Relaxed structures from a DFT study of iPrOH adsorbed on dried amorphous SiO2, with strained, exposed Si and 1.4 free OH per nm²

They can include metastable forms and reference structures, such as a clean host or a free molecule. Learned potentials proposed many of the starting structures, and made any amorphous part.

A slab (C3H16O59Si29), relaxed in r2SCAN+rVV10 with the first 34 atoms held:
107
Lattice="12.0481 0 0 -0.1842 12.0409 0 0 0 31" pbc="T T F"
H 6.495 8.504 5
H 1.397 2.37 5.221
H 5.891 4.253 5.189
H 11.44 11.547 5.236
O 0.269 11.591 5.618
O 0.771 2.226 5.933
O 8.161 3.645 6.092
H 10.633 4.226 6.212
Si 6.606 3.958 6.436
Si 6.571 8.685 6.449
Si 0.771 0.764 6.654
O 7.192 10.182 6.744
H 2.94 4.14 6.884
Si 9.444 3.98 7.027
O 5.941 2.668 7.147
O 7.549 7.546 7.092
O 5.076 8.57 7.086
O 2.237 0.405 7.21
O 6.488 5.182 7.481
O 9.145 0.083 7.704
O 11.695 0.874 7.784
O 9.067 5.368 7.81
O 3.884 10.753 7.875
O 9.703 2.679 7.951
Si 7.654 6.183 7.968
Si 7.948 10.878 8
Si 3.326 0.06 8.346
Si 10.2 1.178 8.301
Si 4.285 9.267 8.312
O 8.806 9.659 8.647
O 2.967 8.441 8.835
O 6.863 11.426 9.101
O 5.329 9.28 9.562
O 2.308 11.819 9.685
Si 2.989 4.281 8.363
O 3.068 5.875 8.532
Si 5.354 2.498 8.631
O 4.487 1.14 8.656
O 4.35 3.691 9.015
O 1.758 3.62 9.215
O 7.38 6.419 9.546
O 6.66 2.621 9.569
Si 2.866 7.038 9.605
O 10.417 1.047 9.881
Si 9.159 9.516 10.247
O 1.415 6.796 10.29
O 10.639 10.068 10.56
O 9.197 3.203 10.676
O 4.103 7.12 10.665
Si 7.11 11.615 10.688
Si 7.719 2.536 10.764
Si 1.368 3.29 10.769
O 9.022 7.995 10.777
O 11.819 3.087 10.888
O 8.077 0.963 10.952
Si 10.47 2.208 11.01
Si 7.734 7.032 10.999
Si 5.045 8.426 10.952
O 8.058 10.376 11.079
Si 2.039 0.281 11.163
O 2.115 1.918 11.248
O 6.454 7.893 11.525
O 0.326 11.881 11.456
O 1.763 4.604 11.684
O 5.83 11.811 11.669
Si 1.201 6.144 11.762
Si 11.35 10.692 11.884
O 4.29 9.364 12.021
O 7.029 3.104 12.085
O 8.05 5.911 12.121
O 11.725 6.114 12.33
O 2.827 11.627 12.266
O 10.354 1.492 12.435
O 0.265 9.51 12.472
O 1.944 7.256 12.719
O 10.188 11.165 12.918
Si 3.609 10.426 13.033
Si 6.281 0.045 13.292
Si 9.407 0.472 13.383
Si 1.2 8.559 13.387
O 7.702 11.703 13.462
Si 7.383 2.737 13.626
Si 8.225 5.738 13.736
O 6.17 1.592 13.883
Si 11.386 6.352 13.923
O 2.457 9.543 13.876
O 4.851 11.147 13.886
O 8.701 1.924 14.046
O 9.785 6.093 14.108
O 7.648 4.261 14.223
O 0.049 7.801 14.343
H 6.456 6.918 14.412
O 7.404 6.877 14.551
H 11.826 4.378 14.839
H 8.919 9.801 14.805
O 0.117 5.275 14.861
O 10.079 0.274 15.064
H 11.189 10.747 15.064
H 9.575 0.844 15.664
C 10.394 11.069 15.733
C 9.297 10.039 15.797
H 9.701 9.124 16.235
H 8.469 10.382 16.422
H 11.888 0.226 16.965
C 10.941 11.495 17.072
H 11.394 10.631 17.559
H 10.145 11.861 17.726

A slab (C3H16O59Si29), relaxed in r2SCAN+rVV10 with the first 34 atoms held:
107
Lattice="12.0481 0 0 -0.1842 12.0409 0 0 0 31" pbc="T T F"
H 6.495 8.504 5
H 1.397 2.37 5.221
H 5.891 4.253 5.189
H 11.44 11.547 5.236
O 0.269 11.591 5.618
O 0.771 2.226 5.933
O 8.161 3.645 6.092
H 10.633 4.226 6.212
Si 6.606 3.958 6.436
Si 6.571 8.685 6.449
Si 0.771 0.764 6.654
O 7.192 10.182 6.744
H 2.94 4.14 6.884
Si 9.444 3.98 7.027
O 5.941 2.668 7.147
O 7.549 7.546 7.092
O 5.076 8.57 7.086
O 2.237 0.405 7.21
O 6.488 5.182 7.481
O 9.145 0.083 7.704
O 11.695 0.874 7.784
O 9.067 5.368 7.81
O 3.884 10.753 7.875
O 9.703 2.679 7.951
Si 7.654 6.183 7.968
Si 7.948 10.878 8
Si 3.326 0.06 8.346
Si 10.2 1.178 8.301
Si 4.285 9.267 8.312
O 8.806 9.659 8.647
O 2.967 8.441 8.835
O 6.863 11.426 9.101
O 5.329 9.28 9.562
O 2.308 11.819 9.685
Si 2.992 4.28 8.363
O 3.071 5.875 8.533
Si 5.355 2.495 8.63
O 4.486 1.139 8.655
O 4.354 3.691 9.016
O 1.763 3.618 9.215
O 7.379 6.418 9.546
O 6.666 2.609 9.564
Si 2.866 7.038 9.605
O 10.413 1.047 9.882
Si 9.161 9.514 10.246
O 1.415 6.794 10.289
O 10.642 10.064 10.557
O 9.194 3.2 10.682
O 4.103 7.119 10.665
Si 7.111 11.612 10.689
Si 7.717 2.534 10.766
Si 1.369 3.289 10.768
O 9.022 7.994 10.776
O 11.819 3.089 10.88
O 8.075 0.961 10.966
Si 10.471 2.209 11.009
Si 7.733 7.032 10.998
Si 5.045 8.425 10.952
O 8.061 10.375 11.079
Si 2.038 0.279 11.163
O 2.112 1.916 11.249
O 6.454 7.893 11.525
O 0.326 11.878 11.457
O 1.763 4.602 11.684
O 5.832 11.803 11.673
Si 1.2 6.142 11.761
Si 11.349 10.689 11.883
O 4.29 9.363 12.022
O 7.013 3.109 12.076
O 8.047 5.91 12.12
O 11.723 6.109 12.328
O 2.826 11.625 12.268
O 10.366 1.49 12.434
O 0.261 9.507 12.473
O 1.942 7.254 12.719
O 10.182 11.165 12.909
Si 3.608 10.423 13.034
Si 6.282 0.038 13.296
Si 9.403 0.475 13.373
Si 1.195 8.556 13.389
O 7.702 11.696 13.48
Si 7.37 2.741 13.616
Si 8.22 5.736 13.734
O 6.166 1.589 13.878
Si 11.383 6.345 13.92
O 2.455 9.54 13.875
O 4.85 11.143 13.89
O 8.697 1.933 14.02
O 9.783 6.083 14.105
O 7.635 4.261 14.219
O 0.046 7.794 14.342
H 6.456 6.923 14.407
O 7.403 6.876 14.552
H 11.829 4.37 14.834
O 0.117 5.269 14.858
H 9.886 10.274 15.004
H 0.172 11.132 14.996
O 10.072 0.285 15.053
H 9.599 0.901 15.631
C 10.204 11.021 15.726
C 11.694 10.974 15.937
H -0.078 9.991 16.321
H -0.032 11.734 16.651
H 8.312 11.013 16.76
C 9.378 10.95 16.985
H 9.561 9.994 17.475
H 9.654 11.741 17.688

A slab (C3H16O59Si29), relaxed in r2SCAN+rVV10 with the first 34 atoms held:
107
Lattice="12.0481 0 0 -0.1842 12.0409 0 0 0 31" pbc="T T F"
H 6.495 8.504 5
H 1.397 2.37 5.221
H 5.891 4.253 5.189
H 11.44 11.547 5.236
O 0.269 11.591 5.618
O 0.771 2.226 5.933
O 8.161 3.645 6.092
H 10.633 4.226 6.212
Si 6.606 3.958 6.436
Si 6.571 8.685 6.449
Si 0.771 0.764 6.654
O 7.192 10.182 6.744
H 2.94 4.14 6.884
Si 9.444 3.98 7.027
O 5.941 2.668 7.147
O 7.549 7.546 7.092
O 5.076 8.57 7.086
O 2.237 0.405 7.21
O 6.488 5.182 7.481
O 9.145 0.083 7.704
O 11.695 0.874 7.784
O 9.067 5.368 7.81
O 3.884 10.753 7.875
O 9.703 2.679 7.951
Si 7.654 6.183 7.968
Si 7.948 10.878 8
Si 3.326 0.06 8.346
Si 10.2 1.178 8.301
Si 4.285 9.267 8.312
O 8.806 9.659 8.647
O 2.967 8.441 8.835
O 6.863 11.426 9.101
O 5.329 9.28 9.562
O 2.308 11.819 9.685
Si 2.993 4.28 8.363
O 3.071 5.874 8.533
Si 5.355 2.495 8.63
O 4.486 1.139 8.655
O 4.355 3.691 9.016
O 1.763 3.617 9.215
O 7.379 6.418 9.546
O 6.667 2.607 9.563
Si 2.866 7.038 9.605
O 10.412 1.046 9.882
Si 9.16 9.514 10.246
O 1.415 6.794 10.289
O 10.641 10.064 10.557
O 9.194 3.199 10.684
O 4.103 7.119 10.665
Si 7.11 11.611 10.689
Si 7.717 2.533 10.766
Si 1.369 3.288 10.768
O 9.021 7.993 10.776
O 11.819 3.088 10.88
O 8.075 0.96 10.969
Si 10.472 2.207 11.011
Si 7.733 7.032 10.998
Si 5.044 8.425 10.952
O 8.06 10.374 11.079
Si 2.038 0.278 11.163
O 2.112 1.915 11.25
O 6.453 7.893 11.525
O 0.326 11.877 11.455
O 1.763 4.602 11.683
O 5.83 11.803 11.671
Si 1.2 6.142 11.761
Si 11.348 10.689 11.884
O 4.289 9.362 12.022
O 7.01 3.11 12.074
O 8.046 5.91 12.12
O 11.722 6.107 12.326
O 2.825 11.624 12.267
O 10.367 1.489 12.435
O 0.259 9.506 12.475
O 1.94 7.254 12.719
O 10.179 11.164 12.908
Si 3.605 10.422 13.035
Si 6.278 0.038 13.294
Si 9.4 0.474 13.371
Si 1.193 8.555 13.39
O 7.698 11.694 13.479
Si 7.368 2.741 13.614
Si 8.22 5.736 13.734
O 6.164 1.589 13.877
Si 11.383 6.343 13.919
O 2.453 9.539 13.876
O 4.848 11.143 13.889
O 8.695 1.933 14.016
O 9.782 6.081 14.104
O 7.632 4.261 14.218
O 0.044 7.791 14.342
H 6.456 6.922 14.409
O 7.403 6.876 14.552
H 11.831 4.366 14.83
O 0.116 5.265 14.856
H 9.777 10.26 14.959
O 10.052 0.268 15.058
H 0.088 10.999 15.199
H 9.58 0.897 15.625
C 10.056 10.975 15.729
C 11.514 10.851 16.082
H 11.706 9.849 16.467
H 8.072 11.032 16.566
H 11.802 11.581 16.841
C 9.105 10.916 16.896
H 9.195 9.942 17.378
H 9.342 11.679 17.643

A slab (C3H16O59Si29), relaxed in r2SCAN+rVV10 with the first 34 atoms held:
107
Lattice="12.0481 0 0 -0.1842 12.0409 0 0 0 31" pbc="T T F"
H 6.495 8.504 5
H 1.397 2.37 5.221
H 5.891 4.253 5.189
H 11.44 11.547 5.236
O 0.269 11.591 5.618
O 0.771 2.226 5.933
O 8.161 3.645 6.092
H 10.633 4.226 6.212
Si 6.606 3.958 6.436
Si 6.571 8.685 6.449
Si 0.771 0.764 6.654
O 7.192 10.182 6.744
H 2.94 4.14 6.884
Si 9.444 3.98 7.027
O 5.941 2.668 7.147
O 7.549 7.546 7.092
O 5.076 8.57 7.086
O 2.237 0.405 7.21
O 6.488 5.182 7.481
O 9.145 0.083 7.704
O 11.695 0.874 7.784
O 9.067 5.368 7.81
O 3.884 10.753 7.875
O 9.703 2.679 7.951
Si 7.654 6.183 7.968
Si 7.948 10.878 8
Si 3.326 0.06 8.346
Si 10.2 1.178 8.301
Si 4.285 9.267 8.312
O 8.806 9.659 8.647
O 2.967 8.441 8.835
O 6.863 11.426 9.101
O 5.329 9.28 9.562
O 2.308 11.819 9.685
Si 2.991 4.28 8.364
O 3.069 5.874 8.532
Si 5.355 2.497 8.631
O 4.486 1.139 8.657
O 4.353 3.691 9.016
O 1.763 3.616 9.218
O 7.372 6.421 9.543
O 6.664 2.615 9.568
Si 2.871 7.038 9.606
O 10.412 1.044 9.881
Si 9.162 9.514 10.244
O 1.421 6.793 10.292
O 10.644 10.063 10.557
O 9.195 3.198 10.687
O 4.112 7.118 10.661
Si 7.112 11.612 10.689
Si 7.714 2.535 10.772
Si 1.367 3.288 10.77
O 9.024 7.993 10.772
O 11.817 3.083 10.884
O 8.074 0.963 10.963
Si 10.469 2.203 11.01
Si 7.732 7.033 10.992
Si 5.047 8.426 10.954
O 8.067 10.377 11.078
Si 2.04 0.276 11.164
O 2.108 1.913 11.255
O 6.466 7.912 11.525
O 0.327 11.874 11.46
O 1.756 4.6 11.687
O 5.838 11.797 11.679
Si 1.2 6.143 11.764
Si 11.35 10.681 11.885
O 4.286 9.364 12.018
O 7.017 3.108 12.087
O 8.047 5.916 12.113
O 11.719 6.118 12.323
O 2.826 11.626 12.272
O 10.371 1.474 12.431
O 0.267 9.504 12.473
O 1.945 7.252 12.72
O 10.186 11.148 12.923
Si 3.61 10.421 13.037
Si 6.291 0.034 13.303
Si 9.411 0.461 13.383
Si 1.2 8.551 13.392
O 7.712 11.688 13.482
Si 7.379 2.736 13.626
Si 8.189 5.732 13.73
O 6.174 1.583 13.884
Si 11.362 6.359 13.912
O 2.453 9.544 13.879
O 4.854 11.138 13.891
H 0.478 0.686 13.97
O 8.704 1.921 14.022
O 9.756 6.126 14.084
O 7.668 4.247 14.229
H 7.212 7.667 14.271
O 0.045 7.795 14.341
O 7.22 6.747 14.541
H 11.754 4.374 14.812
O 0.068 5.262 14.852
C 0.521 0.513 15.045
H 11.172 10.765 15.016
O 10.128 0.335 15.053
H 1.263 12.023 15.27
H 9.914 1.149 15.534
C 11.209 11.732 15.513
H 0.554 1.478 15.557
C 11.108 11.577 17.009
H 10.23 10.996 17.287
H -0.054 11.054 17.372
H 11.255 0.508 17.507

A slab (C3H16O59Si29), relaxed in r2SCAN+rVV10 with the first 34 atoms held:
107
Lattice="12.0481 0 0 -0.1842 12.0409 0 0 0 31" pbc="T T F"
H 6.495 8.504 5
H 1.397 2.37 5.221
H 5.891 4.253 5.189
H 11.44 11.547 5.236
O 0.269 11.591 5.618
O 0.771 2.226 5.933
O 8.161 3.645 6.092
H 10.633 4.226 6.212
Si 6.606 3.958 6.436
Si 6.571 8.685 6.449
Si 0.771 0.764 6.654
O 7.192 10.182 6.744
H 2.94 4.14 6.884
Si 9.444 3.98 7.027
O 5.941 2.668 7.147
O 7.549 7.546 7.092
O 5.076 8.57 7.086
O 2.237 0.405 7.21
O 6.488 5.182 7.481
O 9.145 0.083 7.704
O 11.695 0.874 7.784
O 9.067 5.368 7.81
O 3.884 10.753 7.875
O 9.703 2.679 7.951
Si 7.654 6.183 7.968
Si 7.948 10.878 8
Si 3.326 0.06 8.346
Si 10.2 1.178 8.301
Si 4.285 9.267 8.312
O 8.806 9.659 8.647
O 2.967 8.441 8.835
O 6.863 11.426 9.101
O 5.329 9.28 9.562
O 2.308 11.819 9.685
Si 3.062 4.284 8.363
O 3.153 5.878 8.518
O 4.48 1.133 8.639
Si 5.376 2.457 8.631
O 4.429 3.689 9.03
O 1.837 3.627 9.209
O 7.369 6.401 9.547
O 6.692 2.366 9.58
Si 2.869 7.029 9.59
O 10.382 1.059 9.877
O 1.396 6.763 10.209
Si 9.113 9.49 10.257
O 9.142 3.206 10.581
O 10.553 10.108 10.615
O 11.815 3.184 10.722
O 4.083 7.119 10.672
Si 7.04 11.567 10.706
Si 7.719 2.484 10.792
Si 1.385 3.329 10.753
O 8.998 7.97 10.776
Si 10.49 2.309 10.904
Si 7.705 7.005 11.011
Si 5.023 8.423 10.96
Si 1.987 0.29 11.145
O 7.965 10.312 11.078
O 8.154 0.875 11.187
O 2.07 1.925 11.224
O 0.26 11.914 11.423
O 6.436 7.889 11.519
O 5.729 11.886 11.599
O 1.765 4.641 11.66
Si 1.153 6.169 11.709
Si 11.264 10.769 11.923
O 4.255 9.383 11.999
O 6.993 3.077 12.066
O 8.018 5.888 12.133
O 10.348 1.638 12.341
O 11.676 6.103 12.258
O 2.744 11.617 12.253
O 1.85 7.345 12.614
O 0.125 9.609 12.59
Si 9.127 0.552 12.925
O 10.049 11.337 12.887
Si 3.519 10.407 13.017
Si 6.156 0.05 13.263
Si 1.094 8.577 13.395
O 7.553 11.653 13.376
H 11.598 2.321 13.461
Si 7.322 2.708 13.626
H 2.98 2.423 13.817
O 0.379 2.722 13.778
Si 8.207 5.688 13.754
O 6.087 1.597 13.866
O 8.642 1.816 13.91
Si 11.383 6.276 13.885
O 2.381 9.538 13.857
O 4.75 11.159 13.852
H 1.117 0.81 13.998
O 9.771 6.056 14.073
O 7.651 4.195 14.219
O -0.013 7.754 14.311
H 0.188 4.258 14.431
C 1.08 1.745 14.575
O 7.256 6.688 14.596
O 0.159 5.198 14.735
H 7.522 7.606 14.673
C 2.486 2.266 14.776
H 2.46 3.216 15.315
H 3.077 1.555 15.356
H 11.368 1.159 15.689
C 0.34 1.503 15.877
H 0.849 0.744 16.473
H 0.289 2.426 16.458

A slab (C3H16O59Si29), relaxed in r2SCAN+rVV10 with the first 34 atoms held:
107
Lattice="12.0481 0 0 -0.1842 12.0409 0 0 0 31" pbc="T T F"
H 6.495 8.504 5
H 1.397 2.37 5.221
H 5.891 4.253 5.189
H 11.44 11.547 5.236
O 0.269 11.591 5.618
O 0.771 2.226 5.933
O 8.161 3.645 6.092
H 10.633 4.226 6.212
Si 6.606 3.958 6.436
Si 6.571 8.685 6.449
Si 0.771 0.764 6.654
O 7.192 10.182 6.744
H 2.94 4.14 6.884
Si 9.444 3.98 7.027
O 5.941 2.668 7.147
O 7.549 7.546 7.092
O 5.076 8.57 7.086
O 2.237 0.405 7.21
O 6.488 5.182 7.481
O 9.145 0.083 7.704
O 11.695 0.874 7.784
O 9.067 5.368 7.81
O 3.884 10.753 7.875
O 9.703 2.679 7.951
Si 7.654 6.183 7.968
Si 7.948 10.878 8
Si 3.326 0.06 8.346
Si 10.2 1.178 8.301
Si 4.285 9.267 8.312
O 8.806 9.659 8.647
O 2.967 8.441 8.835
O 6.863 11.426 9.101
O 5.329 9.28 9.562
O 2.308 11.819 9.685
Si 2.929 4.267 8.377
Si 5.336 2.516 8.624
O 3.024 5.86 8.562
O 4.498 1.135 8.661
O 4.293 3.671 9.017
O 1.691 3.588 9.229
O 6.661 2.737 9.525
O 7.396 6.448 9.54
Si 2.873 7.042 9.63
O 10.363 0.999 9.885
Si 9.236 9.564 10.231
O 1.464 6.77 10.379
O 10.783 9.971 10.435
Si 7.683 2.644 10.749
O 4.132 7.134 10.666
Si 7.141 11.661 10.683
Si 1.333 3.216 10.791
O 9.218 3.192 10.76
O 9.038 8.059 10.777
O 7.964 1.072 10.943
O 11.803 2.91 11.019
Si 7.756 7.096 10.975
Si 5.062 8.445 10.956
Si 10.407 2.091 11.073
O 8.231 10.535 11.079
Si 2.079 0.255 11.171
O 2.142 1.881 11.253
O 6.487 7.957 11.511
O 0.39 11.784 11.46
O 1.752 4.509 11.704
Si 11.691 10.364 11.721
O 5.85 11.788 11.674
Si 1.26 6.06 11.827
O 6.956 3.314 12.006
O 0.79 9.227 11.963
O 4.345 9.381 12.048
O 8.07 5.984 12.095
O 2.881 11.635 12.268
O 11.772 6.071 12.365
O 10.172 1.249 12.452
O 2.09 7.046 12.847
Si 3.646 10.44 13.047
O 10.712 10.396 12.994
Si 6.193 0.188 13.271
Si 1.377 8.464 13.279
Si 7.178 3.017 13.576
O 7.616 11.95 13.559
Si 9.146 0.873 13.666
Si 8.177 5.926 13.717
H 10.752 11.05 13.709
O 6.044 1.777 13.766
Si 11.37 6.464 13.911
O 2.525 9.514 13.872
O 4.837 11.243 13.905
O 8.554 2.329 14.079
O 9.759 6.201 14.077
O 7.391 4.531 14.193
O 0.067 7.937 14.161
H 6.468 7.142 14.463
O 7.427 7.147 14.472
O 10.112 0.221 14.793
O 0.051 5.497 14.995
H 8.687 9.893 15.029
H 11.656 4.672 15.201
H 10.313 9.745 15.708
C 9.321 10.172 15.87
C 9.407 11.675 16.024
H 8.588 0.046 16.192
H 8.903 9.731 16.777
H 11.336 11.735 16.961
C 10.511 0.069 17.142
H 10.551 1.156 17.214
H 9.976 11.71 18.094
